Relaxed crystal structures

In2Mo2O7 (I-4), relaxed in r2SCAN+U:
{"group": "I-4", "cell": {"a": 7.225, "c": 10.156}, "sites": [["In", "8g", 0.0163, 0.2395, 0.1396], ["Mo", "8g", 0.0094, 0.2521, 0.6241], ["O", "2a", 0, 0, 0], ["O", "2c", 0, 0.5, 0.25], ["O", "4e", 0, 0, 0.2824], ["O", "4f", 0, 0.5, 0.5533], ["O", "8g", 0.1817, 0.7713, 0.4732], ["O", "8g", 0.2168, 0.272, 0.7694]]}

Tm2Mo2O7 (I41/a), relaxed in r2SCAN+U:
{"group": "I4_1/a", "origin": 2, "cell": {"a": 7.217, "c": 10.175}, "sites": [["Tm", "8c", 0, 0, 0], ["Mo", "8d", 0, 0, 0.5], ["O", "4a", 0, 0.25, 0.125], ["O", "8e", 0, 0.25, 0.4098], ["O", "16f", 0.2127, 0.0304, 0.6337]]}

Tm2Mo2O7 (P1), relaxed in r2SCAN+U:
{"group": "P1", "cell": {"a": 7.152, "b": 7.182, "c": 7.26, "alpha": 60.59, "beta": 60.99, "gamma": 60.9}, "sites": [["Tm", "1a", 0, 0, 0], ["Tm", "1a", 0.0011, 0.5487, 0.9297], ["Tm", "1a", 0.4945, 0.0576, 0.9536], ["Tm", "1a", 0.5211, 0.9885, 0.4633], ["Mo", "1a", 0.4913, 0.5312, 0.9763], ["Mo", "1a", 0.4942, 0.5304, 0.4631], ["Mo", "1a", 0.9971, 0.5268, 0.4684], ["Mo", "1a", 0.9996, 0.0519, 0.4451], ["O", "1a", 0.1073, 0.1855, 0.0825], ["O", "1a", 0.1361, 0.6098, 0.1311], ["O", "1a", 0.1408, 0.2244, 0.5038], ["O", "1a", 0.1825, 0.5424, 0.5817], ["O", "1a", 0.3458, 0.8878, 0.3543], ["O", "1a", 0.3833, 0.8778, 0.8342], ["O", "1a", 0.4016, 0.4533, 0.8094], ["O", "1a", 0.6127, 0.1817, 0.1082], ["O", "1a", 0.6177, 0.1988, 0.5469], ["O", "1a", 0.6234, 0.5869, 0.1272], ["O", "1a", 0.7216, 0.6504, 0.3986], ["O", "1a", 0.8203, 0.4856, 0.7802], ["O", "1a", 0.8862, 0.9208, 0.8127], ["O", "1a", 0.901, 0.8754, 0.3743]]}

Tm2Mo2O7 (Cmc21), relaxed in r2SCAN+U:
{"group": "Cmc2_1", "cell": {"a": 3.801, "b": 26.14, "c": 5.575}, "sites": [["Tm", "4a", 0, 0.2803, 0.3281], ["Tm", "4a", 0, 0.4491, 0.83], ["Mo", "4a", 0.5, 0.3434, 0.7778], ["Mo", "4a", 0.5, 0.4429, 0.3001], ["O", "4a", 0.5, 0.4796, 0.6286], ["O", "4a", 0.5, 0.4117, 0.9632], ["O", "4a", 0.5, 0.3786, 0.4361], ["O", "4a", 0.5, 0.2783, 0.5558], ["O", "4a", 0.5, 0.2943, 0.0477], ["O", "4a", 0, 0.3581, 0.739], ["O", "4a", 0, 0.4614, 0.248]]}

Er2Mo2O7 (I41/a), relaxed in r2SCAN+U:
{"group": "I4_1/a", "origin": 2, "cell": {"a": 7.239, "c": 10.207}, "sites": [["Er", "8c", 0, 0, 0], ["Mo", "8d", 0, 0, 0.5], ["O", "4a", 0, 0.25, 0.125], ["O", "8e", 0, 0.25, 0.4108], ["O", "16f", 0.2121, 0.0315, 0.6334]]}

Er2Mo2O7 (P1), relaxed in r2SCAN+U:
{"group": "P1", "cell": {"a": 7.184, "b": 7.193, "c": 7.285, "alpha": 60.49, "beta": 60.98, "gamma": 60.86}, "sites": [["Er", "1a", 0, 0, 0], ["Er", "1a", 0.0013, 0.5464, 0.9306], ["Er", "1a", 0.4945, 0.0524, 0.957], ["Er", "1a", 0.5216, 0.9851, 0.4661], ["Mo", "1a", 0.4921, 0.5282, 0.9771], ["Mo", "1a", 0.4938, 0.5287, 0.4643], ["Mo", "1a", 0.9976, 0.524, 0.469], ["Mo", "1a", 0.9994, 0.0493, 0.4477], ["O", "1a", 0.1072, 0.1822, 0.0869], ["O", "1a", 0.1378, 0.607, 0.1327], ["O", "1a", 0.1398, 0.2221, 0.5061], ["O", "1a", 0.1839, 0.5386, 0.5814], ["O", "1a", 0.3451, 0.8847, 0.3582], ["O", "1a", 0.3837, 0.8761, 0.8363], ["O", "1a", 0.401, 0.4527, 0.81], ["O", "1a", 0.6117, 0.1805, 0.1103], ["O", "1a", 0.6207, 0.1983, 0.5454], ["O", "1a", 0.621, 0.5877, 0.1276], ["O", "1a", 0.7228, 0.6444, 0.4021], ["O", "1a", 0.8213, 0.4786, 0.782], ["O", "1a", 0.8859, 0.92, 0.8133], ["O", "1a", 0.902, 0.8711, 0.3778]]}

Er2Mo2O7 (P21), relaxed in r2SCAN+U:
{"group": "P2_1", "cell": {"a": 7.608, "b": 5.342, "c": 13.4, "beta": 97.9}, "sites": [["Er", "2a", 0.137, 0.328, 0.5606], ["Er", "2a", 0.6404, 0.2526, 0.5993], ["Er", "2a", 0.2405, 0.7906, 0.9247], ["Er", "2a", 0.7126, 0.7514, 0.8632], ["Mo", "2a", 0.4154, 0.7698, 0.6762], ["Mo", "2a", 0.9277, 0.7629, 0.6813], ["Mo", "2a", 0.4691, 0.2728, 0.8816], ["Mo", "2a", 0.9741, 0.2685, 0.8853], ["O", "2a", 0.558, 0.5783, 0.9789], ["O", "2a", 0.9302, 0.5623, 0.9799], ["O", "2a", 0.4207, 0.9173, 0.822], ["O", "2a", 1.0004, 0.9326, 0.8249], ["O", "2a", 0.5201, 0.4635, 0.7657], ["O", "2a", 0.8724, 0.4655, 0.7743], ["O", "2a", 0.4184, 0.5636, 0.5509], ["O", "2a", 0.8405, 0.5567, 0.5668], ["O", "2a", 0.3655, 0.089, 0.6206], ["O", "2a", 0.9205, 0.0579, 0.5807], ["O", "2a", 0.1661, 0.6329, 0.6771], ["O", "2a", 0.6827, 0.9033, 0.6997], ["O", "2a", 0.2279, 0.3913, 0.8838], ["O", "2a", 0.7235, 0.1449, 0.9159]]}
